Relaxed structures from a DFT study of interstitial N at the Lomer edge dislocation in Si (Fd-3m)

They can include metastable forms and reference structures, such as a clean host or a free molecule. Learned potentials proposed many of the starting structures, and made any amorphous part.

The defect in the dipole's cell (NSi560, net moment 0.6 μB), relaxed in r2SCAN:
561
Lattice="19.118 -19.3038 -1.9265 19.1181 19.3038 1.9234 0 0 15.3992" pbc="T T T"
Si 19.202 -17.249 -0.002
Si 21.217 -15.864 -0.002
Si 17.389 -15.846 -0.002
Si 15.893 -11.688 -0.002
Si 19.631 -11.739 -0.002
Si 23.473 -11.727 -0.003
Si 12.126 -11.564 -0.002
Si 25.452 -10.36 -0.002
Si 10.196 -10.297 0
Si 14.052 -10.298 -0.001
Si 17.782 -10.322 -0.002
Si 21.553 -10.342 -0.002
Si 8.275 -6.475 -0.001
Si 12.114 -6.475 -0.001
Si 15.824 -6.311 -0.002
Si 19.532 -6.189 -0.003
Si 23.41 -6.156 -0.003
Si 31.328 -6.08 -0.026
Si 27.383 -6.015 0.008
Si 10.195 -5.239 -0.001
Si 6.495 -5.024 0
Si 13.897 -5.023 -0.001
Si 17.577 -4.812 -0.002
Si 21.397 -4.797 0
Si 33.375 -4.755 -0.006
Si 25.297 -4.72 0.011
Si 29.406 -4.624 -0.003
Si 9 -1.244 -0.001
Si 11.38 -1.244 0
Si 5.416 -0.763 -0.001
Si 14.96 -0.762 -0.002
Si 1.551 -0.707 -0.002
Si 18.822 -0.703 -0.003
Si 22.68 -0.651 -0.006
Si 35.919 -0.668 -0.004
Si 31.989 -0.562 0.009
Si 26.492 -0.451 -0.047
Si 18.857 -18.593 1.924
Si 17.581 -14.489 1.922
Si 21.398 -14.493 1.922
Si 19.531 -13.107 1.922
Si 23.397 -13.13 1.922
Si 15.821 -13.004 1.921
Si 10.194 -9.016 1.924
Si 14.05 -9.014 1.923
Si 17.785 -8.984 1.922
Si 21.557 -8.949 1.922
Si 25.459 -8.923 1.922
Si 29.323 -8.922 1.922
Si 8.265 -7.749 1.925
Si 12.128 -7.749 1.924
Si 15.895 -7.623 1.923
Si 19.629 -7.559 1.922
Si 23.475 -7.56 1.922
Si 27.388 -7.474 1.922
Si 10.192 -3.994 1.925
Si 6.59 -3.723 1.925
Si 13.794 -3.723 1.924
Si 17.364 -3.457 1.922
Si 21.175 -3.422 1.922
Si 33.589 -3.368 1.922
Si 25.078 -3.307 1.921
Si 29.595 -3.196 1.922
Si 8.507 -2.477 1.924
Si 11.877 -2.477 1.925
Si 4.999 -2.096 1.925
Si 15.385 -2.093 1.924
N 28.395 -2.07 1.924
Si 19.169 -2.045 1.924
Si 23.002 -2.001 1.923
Si 31.726 -1.955 1.921
Si 35.638 -2.03 1.922
Si 26.792 -1.687 1.923
Si 7.939 1.899 1.924
Si 12.439 1.899 1.924
Si 3.941 2.025 1.924
Si 16.435 2.026 1.924
Si 20.288 2.061 1.923
Si 24.059 2.131 1.923
Si 34.523 2.093 1.921
Si 30.98 2.447 1.922
Si 27.613 2.471 1.922
Si 10.188 3.116 1.924
Si 6.045 3.348 1.924
Si 14.333 3.346 1.925
Si 18.279 3.44 1.924
Si 22.091 3.484 1.924
Si 25.695 3.721 1.923
Si 32.906 3.697 1.921
Si 29.307 3.981 1.922
Si 8.26 7.491 1.924
Si 12.131 7.486 1.923
Si 16.038 7.567 1.923
Si 19.873 7.568 1.924
Si 23.61 7.622 1.923
Si 27.38 7.741 1.923
Si 10.198 8.933 1.924
Si 14.064 8.93 1.921
Si 17.954 8.959 1.923
Si 21.724 8.984 1.924
Si 25.459 9.007 1.923
Si 23.688 12.991 1.923
Si 16.137 13.125 1.918
Si 19.99 13.105 1.922
Si 18.132 14.494 1.922
Si 21.939 14.488 1.923
Si 19.204 -17.249 3.848
Si 21.218 -15.864 3.848
Si 17.391 -15.844 3.848
Si 15.893 -11.689 3.846
Si 19.631 -11.739 3.847
Si 23.473 -11.727 3.847
Si 12.127 -11.565 3.847
Si 25.452 -10.36 3.847
Si 10.197 -10.297 3.849
Si 14.052 -10.299 3.848
Si 17.782 -10.323 3.846
Si 21.553 -10.342 3.846
Si 8.276 -6.475 3.85
Si 12.114 -6.475 3.849
Si 15.824 -6.311 3.848
Si 19.532 -6.19 3.847
Si 23.41 -6.155 3.846
Si 27.383 -6.015 3.836
Si 13.898 -5.023 3.849
Si 17.577 -4.812 3.847
Si 21.397 -4.797 3.844
Si 33.374 -4.754 3.85
Si 25.298 -4.72 3.832
Si 29.406 -4.624 3.847
Si 9 -1.243 3.85
Si 14.96 -0.762 3.849
Si 18.822 -0.703 3.849
Si 35.919 -0.668 3.847
Si 31.989 -0.563 3.834
Si 7.547 0.549 3.85
Si 12.831 0.549 3.85
Si 34.104 0.761 3.848
Si 28.089 1.222 3.84
Si 30.479 1.194 3.837
Si 10.191 4.578 3.849
Si 6.171 4.746 3.849
Si 14.211 4.743 3.85
Si 25.603 5.021 3.849
Si 33.011 5.007 3.842
Si 29.311 5.229 3.845
Si 8.231 6.043 3.849
Si 12.152 6.04 3.849
Si 16.106 6.168 3.85
Si 23.678 6.311 3.85
Si 27.393 6.467 3.848
Si 31.234 6.464 3.846
Si 17.961 10.346 3.849
Si 21.727 10.319 3.849
Si 25.458 10.291 3.848
Si 14.071 10.359 3.849
Si 16.048 11.731 3.849
Si 19.885 11.741 3.849
Si 23.617 11.68 3.849
Si 12.155 11.808 3.849
Si 22.14 15.843 3.848
Si 18.345 15.861 3.848
Si 20.339 17.251 3.848
Si 31.327 -6.08 3.871
Si 10.196 -5.238 3.85
Si 6.495 -5.023 3.85
Si 11.38 -1.244 3.85
Si 5.416 -0.763 3.85
Si 1.551 -0.707 3.851
Si 22.68 -0.65 3.851
Si 26.491 -0.45 3.891
Si 3.609 0.672 3.85
Si 16.767 0.673 3.85
Si 20.632 0.719 3.851
Si 24.437 0.845 3.888
Si 18.103 4.809 3.85
Si 21.909 4.831 3.853
Si 19.964 6.205 3.851
Si 29.318 -3.109 5.737
Si 27.036 -1.873 5.743
Si 18.851 -18.593 5.773
Si 17.582 -14.489 5.772
Si 21.398 -14.493 5.773
Si 19.532 -13.107 5.772
Si 23.397 -13.13 5.772
Si 15.822 -13.003 5.771
Si 10.195 -9.016 5.774
Si 14.05 -9.014 5.773
Si 17.783 -8.986 5.772
Si 21.555 -8.951 5.771
Si 25.456 -8.922 5.77
Si 29.318 -8.919 5.771
Si 8.265 -7.749 5.775
Si 12.128 -7.75 5.774
Si 15.895 -7.624 5.773
Si 19.627 -7.56 5.771
Si 23.471 -7.561 5.769
Si 27.381 -7.465 5.761
Si 10.191 -3.993 5.775
Si 6.584 -3.722 5.775
Si 13.799 -3.722 5.774
Si 17.379 -3.456 5.772
Si 21.208 -3.429 5.77
Si 25.156 -3.333 5.764
Si 33.474 -3.346 5.769
Si 8.504 -2.477 5.775
Si 11.879 -2.477 5.775
Si 4.989 -2.096 5.775
Si 15.394 -2.094 5.773
Si 19.191 -2.047 5.772
Si 23.05 -2.01 5.768
Si 35.577 -2.022 5.771
Si 31.576 -1.901 5.763
Si 7.939 1.899 5.775
Si 12.439 1.899 5.775
Si 3.942 2.025 5.775
Si 16.436 2.025 5.776
Si 20.29 2.061 5.777
Si 24.05 2.145 5.806
Si 34.526 2.095 5.77
Si 30.992 2.45 5.753
Si 27.621 2.473 5.76
Si 10.189 3.116 5.775
Si 6.045 3.348 5.774
Si 14.334 3.346 5.776
Si 18.279 3.44 5.776
Si 22.085 3.494 5.792
Si 25.7 3.722 5.775
Si 32.913 3.703 5.766
Si 29.315 3.982 5.769
Si 8.26 7.491 5.774
Si 12.131 7.487 5.775
Si 16.039 7.567 5.776
Si 19.874 7.568 5.777
Si 23.611 7.622 5.774
Si 27.381 7.741 5.772
Si 10.198 8.933 5.774
Si 14.064 8.93 5.777
Si 17.954 8.959 5.776
Si 21.724 8.984 5.775
Si 25.459 9.007 5.774
Si 23.688 12.992 5.774
Si 16.136 13.127 5.779
Si 19.991 13.106 5.776
Si 18.132 14.495 5.775
Si 21.939 14.488 5.774
Si 19.201 -17.25 7.698
Si 21.217 -15.864 7.697
Si 17.389 -15.846 7.697
Si 15.892 -11.69 7.697
Si 19.631 -11.739 7.697
Si 23.472 -11.726 7.697
Si 12.128 -11.564 7.698
Si 25.451 -10.358 7.696
Si 10.199 -10.296 7.7
Si 14.052 -10.298 7.699
Si 17.781 -10.324 7.697
Si 21.552 -10.342 7.696
Si 8.273 -6.474 7.7
Si 12.113 -6.475 7.699
Si 15.823 -6.311 7.698
Si 19.529 -6.192 7.696
Si 23.398 -6.16 7.695
Si 27.354 -6.023 7.691
Si 31.276 -6.031 7.692
Si 10.194 -5.238 7.7
Si 6.491 -5.023 7.7
Si 13.897 -5.023 7.699
Si 17.577 -4.813 7.697
Si 21.394 -4.801 7.695
Si 25.288 -4.729 7.691
Si 33.341 -4.74 7.696
Si 29.312 -4.554 7.68
Si 9 -1.243 7.699
Si 11.381 -1.244 7.7
Si 5.412 -0.763 7.7
Si 14.968 -0.763 7.698
Si 1.544 -0.708 7.699
Si 18.839 -0.705 7.698
Si 22.715 -0.662 7.695
Si 35.907 -0.669 7.696
Si 31.963 -0.553 7.691
Si 26.66 -0.547 7.687
Si 7.545 0.548 7.699
Si 12.835 0.548 7.699
Si 3.605 0.671 7.699
Si 16.777 0.671 7.699
Si 20.654 0.714 7.698
Si 24.523 0.775 7.697
Si 34.097 0.762 7.695
Si 28.117 1.244 7.69
Si 30.501 1.235 7.692
Si 10.191 4.578 7.699
Si 6.171 4.746 7.699
Si 14.212 4.743 7.701
Si 18.104 4.809 7.702
Si 21.906 4.836 7.713
Si 25.608 5.022 7.698
Si 33.013 5.008 7.691
Si 29.316 5.227 7.695
Si 8.231 6.043 7.699
Si 12.152 6.04 7.7
Si 16.106 6.167 7.702
Si 19.962 6.209 7.707
Si 23.681 6.31 7.7
Si 27.398 6.467 7.698
Si 31.236 6.465 7.697
Si 17.961 10.348 7.702
Si 21.728 10.319 7.7
Si 25.459 10.291 7.699
Si 14.075 10.351 7.711
Si 16.047 11.729 7.703
Si 19.885 11.74 7.701
Si 23.617 11.68 7.699
Si 12.161 11.796 7.713
Si 22.123 15.845 7.699
Si 18.3 15.868 7.698
Si 20.314 17.252 7.698
Si 18.851 -18.593 9.623
Si 17.582 -14.489 9.622
Si 21.398 -14.493 9.622
Si 19.532 -13.107 9.622
Si 23.397 -13.129 9.622
Si 15.822 -13.003 9.624
Si 10.194 -9.016 9.624
Si 14.049 -9.014 9.623
Si 17.782 -8.986 9.622
Si 21.553 -8.951 9.622
Si 25.453 -8.923 9.622
Si 29.313 -8.917 9.622
Si 8.264 -7.749 9.625
Si 12.127 -7.749 9.624
Si 15.894 -7.624 9.623
Si 19.626 -7.56 9.622
Si 23.469 -7.562 9.622
Si 27.378 -7.468 9.622
Si 10.191 -3.993 9.624
Si 6.583 -3.721 9.625
Si 13.8 -3.722 9.623
Si 17.382 -3.456 9.622
Si 21.212 -3.43 9.621
Si 25.163 -3.337 9.621
Si 33.465 -3.344 9.622
Si 29.315 -3.111 9.622
Si 8.504 -2.477 9.624
Si 11.88 -2.477 9.624
Si 4.987 -2.097 9.624
Si 15.396 -2.095 9.623
Si 19.195 -2.048 9.623
Si 23.056 -2.014 9.622
Si 35.571 -2.021 9.621
Si 27.056 -1.885 9.622
Si 31.569 -1.896 9.621
Si 7.938 1.898 9.624
Si 12.442 1.898 9.624
Si 3.94 2.024 9.624
Si 16.442 2.023 9.624
Si 20.302 2.054 9.622
Si 24.099 2.101 9.623
Si 34.522 2.093 9.621
Si 27.624 2.47 9.621
Si 30.999 2.465 9.621
Si 10.189 3.115 9.624
Si 6.044 3.348 9.623
Si 14.337 3.345 9.624
Si 18.288 3.435 9.623
Si 22.114 3.465 9.624
Si 25.705 3.72 9.623
Si 32.92 3.712 9.621
Si 29.315 3.985 9.622
Si 8.258 7.492 9.624
Si 12.129 7.488 9.625
Si 16.039 7.565 9.63
Si 19.868 7.576 9.625
Si 23.613 7.623 9.624
Si 27.383 7.742 9.622
Si 10.194 8.936 9.623
Si 14.064 8.926 9.632
Si 17.95 8.963 9.627
Si 21.724 8.984 9.625
Si 25.461 9.008 9.624
Si 23.682 12.994 9.623
Si 16.114 13.137 9.624
Si 19.979 13.109 9.624
Si 18.115 14.498 9.623
Si 21.93 14.488 9.623
Si 19.204 -17.249 11.547
Si 21.218 -15.864 11.547
Si 17.391 -15.844 11.546
Si 15.893 -11.689 11.549
Si 19.63 -11.74 11.547
Si 23.472 -11.726 11.547
Si 12.126 -11.565 11.548
Si 25.451 -10.358 11.548
Si 10.197 -10.297 11.549
Si 14.051 -10.299 11.548
Si 17.782 -10.323 11.548
Si 21.551 -10.343 11.547
Si 8.273 -6.474 11.549
Si 12.113 -6.474 11.549
Si 15.823 -6.31 11.547
Si 19.529 -6.191 11.546
Si 23.398 -6.16 11.547
Si 10.194 -5.238 11.549
Si 6.491 -5.023 11.549
Si 13.897 -5.023 11.548
Si 17.577 -4.813 11.547
Si 21.394 -4.801 11.548
Si 33.341 -4.74 11.548
Si 9 -1.243 11.549
Si 11.381 -1.244 11.549
Si 5.412 -0.763 11.549
Si 14.968 -0.763 11.547
Si 1.544 -0.708 11.549
Si 18.839 -0.706 11.547
Si 22.715 -0.662 11.548
Si 35.907 -0.669 11.546
Si 7.545 0.548 11.549
Si 12.835 0.548 11.549
Si 3.605 0.671 11.549
Si 16.777 0.671 11.549
Si 20.654 0.714 11.548
Si 24.523 0.775 11.549
Si 34.097 0.762 11.547
Si 10.19 4.577 11.548
Si 6.171 4.746 11.548
Si 14.212 4.742 11.548
Si 18.107 4.804 11.547
Si 21.908 4.835 11.535
Si 25.609 5.021 11.547
Si 29.316 5.227 11.549
Si 8.231 6.043 11.548
Si 12.151 6.039 11.548
Si 16.111 6.16 11.548
Si 19.963 6.206 11.542
Si 23.682 6.309 11.547
Si 27.398 6.467 11.547
Si 31.236 6.464 11.547
Si 21.724 10.321 11.548
Si 25.457 10.292 11.548
Si 14.057 10.373 11.549
Si 17.953 10.352 11.55
Si 16.038 11.737 11.549
Si 19.88 11.742 11.548
Si 23.614 11.68 11.548
Si 12.131 11.831 11.548
Si 22.12 15.845 11.548
Si 18.294 15.868 11.548
Si 20.31 17.252 11.548
Si 27.354 -6.023 11.552
Si 31.276 -6.031 11.552
Si 25.288 -4.729 11.551
Si 29.312 -4.554 11.563
Si 31.963 -0.552 11.551
Si 26.66 -0.547 11.557
Si 28.117 1.244 11.552
Si 30.501 1.235 11.551
Si 33.014 5.008 11.551
Si 24.051 2.144 13.44
Si 18.857 -18.593 13.472
Si 17.581 -14.489 13.472
Si 21.398 -14.493 13.472
Si 19.531 -13.107 13.472
Si 23.397 -13.13 13.472
Si 15.821 -13.004 13.474
Si 10.194 -9.017 13.473
Si 14.049 -9.014 13.472
Si 17.784 -8.985 13.472
Si 21.554 -8.951 13.471
Si 25.456 -8.923 13.473
Si 29.318 -8.919 13.472
Si 8.264 -7.749 13.474
Si 12.127 -7.75 13.474
Si 15.894 -7.624 13.473
Si 19.628 -7.56 13.472
Si 23.471 -7.562 13.474
Si 27.381 -7.465 13.482
Si 10.191 -3.993 13.474
Si 6.584 -3.722 13.474
Si 13.799 -3.722 13.473
Si 17.379 -3.456 13.472
Si 21.208 -3.429 13.473
Si 25.156 -3.333 13.478
Si 33.474 -3.346 13.475
Si 29.318 -3.11 13.506
Si 8.504 -2.477 13.473
Si 11.879 -2.477 13.474
Si 4.989 -2.096 13.474
Si 15.394 -2.094 13.473
Si 19.191 -2.047 13.474
Si 23.05 -2.01 13.477
Si 35.577 -2.022 13.472
Si 27.036 -1.873 13.501
Si 31.576 -1.9 13.48
Si 7.939 1.899 13.473
Si 12.439 1.898 13.473
Si 3.942 2.025 13.473
Si 16.436 2.025 13.472
Si 20.291 2.059 13.47
Si 34.527 2.094 13.472
Si 30.992 2.45 13.491
Si 27.621 2.473 13.483
Si 10.188 3.116 13.473
Si 6.045 3.348 13.473
Si 14.334 3.345 13.473
Si 18.281 3.437 13.473
Si 22.085 3.493 13.457
Si 25.7 3.721 13.471
Si 32.913 3.703 13.476
Si 29.315 3.982 13.475
Si 8.258 7.491 13.473
Si 12.129 7.487 13.472
Si 16.04 7.564 13.468
Si 19.874 7.567 13.47
Si 23.611 7.622 13.471
Si 27.381 7.741 13.472
Si 10.194 8.936 13.474
Si 14.065 8.926 13.465
Si 17.954 8.957 13.47
Si 21.724 8.983 13.472
Si 25.459 9.007 13.472
Si 23.682 12.993 13.473
Si 16.114 13.137 13.474
Si 19.979 13.109 13.473
Si 18.115 14.498 13.473
Si 21.93 14.488 13.473
Si 7.547 0.549 15.398
Si 12.831 0.549 15.398
Si 3.609 0.671 15.398
Si 16.767 0.673 15.398
Si 20.633 0.718 15.396
Si 24.438 0.844 15.359
Si 34.104 0.761 15.394
Si 28.089 1.222 15.403
Si 30.479 1.195 15.406
Si 10.191 4.578 15.398
Si 6.171 4.746 15.398
Si 14.211 4.743 15.398
Si 18.103 4.809 15.397
Si 21.909 4.831 15.394
Si 25.603 5.021 15.397
Si 33.011 5.007 15.4
Si 29.311 5.229 15.398
Si 8.231 6.043 15.398
Si 12.152 6.04 15.397
Si 16.106 6.167 15.396
Si 19.964 6.205 15.397
Si 23.678 6.311 15.397
Si 27.393 6.467 15.397
Si 31.234 6.464 15.397
Si 17.962 10.344 15.395
Si 21.727 10.318 15.396
Si 25.458 10.29 15.397
Si 14.075 10.351 15.386
Si 16.049 11.727 15.393
Si 19.885 11.739 15.396
Si 23.617 11.679 15.397
Si 12.161 11.796 15.384
Si 22.123 15.845 15.398
Si 18.3 15.868 15.398
Si 20.314 17.252 15.397
